Relaxed crystal structures

Na3LiTi2O6 (C2/m), relaxed in r2SCAN:
{"group": "C2/m", "cell": {"a": 5.19, "b": 8.983, "c": 5.597, "beta": 108.09}, "sites": [["Na", "2a", 0, 0, 0], ["Na", "4g", 0, 0.342, 0], ["Li", "2d", 0, 0.5, 0.5], ["Ti", "4h", 0, 0.1676, 0.5], ["O", "4i", 0.2072, 0, 0.7014], ["O", "8j", 0.2481, 0.3193, 0.702]]}

Na2TiO3 (P-1), relaxed in r2SCAN:
{"group": "P-1", "cell": {"a": 5.309, "b": 5.311, "c": 5.663, "alpha": 99.27, "beta": 99.28, "gamma": 119.97}, "sites": [["Na", "1a", 0, 0, 0], ["Na", "1h", 0.5, 0.5, 0.5], ["Na", "2i", 0.6529, 0.3373, 0.0006], ["Ti", "2i", 0.837, 0.1728, 0.514], ["O", "2i", 0.1919, 0.1952, 0.7052], ["O", "2i", 0.0553, 0.434, 0.2962], ["O", "2i", 0.4283, 0.0529, 0.2966]]}

Na2TiO3 (C2/c), relaxed in r2SCAN:
{"group": "C2/c", "cell": {"a": 11.212, "b": 6.438, "c": 5.533, "beta": 127.27}, "sites": [["Na", "8f", 0.3349, 0.0825, 0.2338], ["Ti", "4e", 0, 0.0838, 0.25], ["O", "4e", 0, 0.3587, 0.25], ["O", "8f", 0.1364, 0.9483, 0.2079]]}

Na2TiO3 (P-1), relaxed in HSE06:
{"group": "P-1", "cell": {"a": 5.304, "b": 5.305, "c": 5.688, "alpha": 99.25, "beta": 99.29, "gamma": 119.97}, "sites": [["Na", "1a", 0, 0, 0], ["Na", "1h", 0.5, 0.5, 0.5], ["Na", "2i", 0.6531, 0.3371, 0.0006], ["Ti", "2i", 0.8368, 0.1727, 0.5135], ["O", "2i", 0.189, 0.1925, 0.7036], ["O", "2i", 0.0536, 0.4348, 0.2985], ["O", "2i", 0.4286, 0.051, 0.2988]]}

Na2TiO3 (R-3), relaxed in r2SCAN:
{"group": "R-3", "cell": {"a": 5.269, "c": 16.572}, "sites": [["Na", "3a", 0, 0, 0], ["Na", "3b", 0, 0, 0.5], ["Na", "6c", 0, 0, 0.3466], ["Ti", "6c", 0, 0, 0.1744], ["O", "18f", 0.3294, 0.0456, 0.2346]]}

NaNbO3 (P-1), relaxed in r2SCAN:
{"group": "P-1", "cell": {"a": 5.487, "b": 5.484, "c": 5.527, "alpha": 94.23, "beta": 96.6, "gamma": 123.98}, "sites": [["Na", "2i", 0.6399, 0.3507, -0.0071], ["Nb", "2i", 0.8449, 0.1625, 0.5107], ["O", "2i", 0.1827, 0.1776, 0.6937], ["O", "2i", 0.0335, 0.4542, 0.2863], ["O", "2i", 0.4508, 0.0391, 0.2858]]}

NaVO3 (P21/m), relaxed in r2SCAN:
{"group": "P2_1/m", "cell": {"a": 7.834, "b": 3.599, "c": 5.483, "beta": 110.79}, "sites": [["Na", "2e", 0.3302, 0.75, 0.7619], ["V", "2e", 0.1699, 0.25, 0.1471], ["O", "2e", 0.8989, 0.25, 0.9508], ["O", "2e", 0.2308, 0.25, 0.4647], ["O", "2e", 0.3534, 0.25, 0.0643]]}

Na2TiO3 (C2/m), relaxed in r2SCAN:
{"group": "C2/m", "cell": {"a": 16.582, "b": 3.008, "c": 5.672, "beta": 109.37}, "sites": [["Na", "2c", 0, 0, 0.5], ["Na", "2b", 0, 0.5, 0], ["Na", "4i", 0.1725, 0, 0.0082], ["Ti", "4i", 0.3374, 0, 0.4895], ["O", "4i", 0.2414, 0, 0.6889], ["O", "4i", 0.6011, 0, 0.7139], ["O", "4i", 0.899, 0, 0.7095]]}

Na2TiO3 (C2/m), relaxed in HSE06:
{"group": "C2/m", "cell": {"a": 16.644, "b": 3.004, "c": 5.705, "beta": 109.77}, "sites": [["Na", "2c", 0, 0, 0.5], ["Na", "2b", 0, 0.5, 0], ["Na", "4i", 0.1723, 0, 0.0073], ["Ti", "4i", 0.337, 0, 0.4906], ["O", "4i", 0.2412, 0, 0.6858], ["O", "4i", 0.6025, 0, 0.7097], ["O", "4i", 0.8985, 0, 0.7101]]}

Na2TiO3 (C2/m), relaxed in HSE06:
{"group": "C2/m", "cell": {"a": 16.523, "b": 3.01, "c": 6.53, "beta": 124.81}, "sites": [["Na", "2a", 0, 0, 0], ["Na", "2c", 0, 0, 0.5], ["Na", "4i", 0.3384, 0, 0.5111], ["Ti", "4i", 0.66, 0, 0.9889], ["O", "4i", 0.8221, 0, 0.1921], ["O", "4i", 0.4701, 0, 0.2091], ["O", "4i", 0.1723, 0, 0.2039]]}

Na2TiO3 (C2/m), relaxed in HSE06:
{"group": "C2/m", "cell": {"a": 16.577, "b": 2.994, "c": 9.045, "beta": 143.65}, "sites": [["Na", "2a", 0, 0, 0], ["Na", "2c", 0, 0, 0.5], ["Na", "4i", 0.6526, 0, 0.4707], ["Ti", "4i", 0.3265, 0, 0.9745], ["O", "4i", 0.3077, 0, 0.1949], ["O", "4i", 0.6779, 0, 0.2276], ["O", "4i", 0.9587, 0, 0.1906]]}

Na2TiO3 (C2/m), relaxed in r2SCAN:
{"group": "C2/m", "cell": {"a": 16.551, "b": 2.998, "c": 9.026, "beta": 143.72}, "sites": [["Na", "2a", 0, 0, 0], ["Na", "2c", 0, 0, 0.5], ["Na", "4i", 0.6527, 0, 0.4701], ["Ti", "4i", 0.3268, 0, 0.9743], ["O", "4i", 0.3088, 0, 0.1975], ["O", "4i", 0.6772, 0, 0.229], ["O", "4i", 0.9602, 0, 0.1927]]}
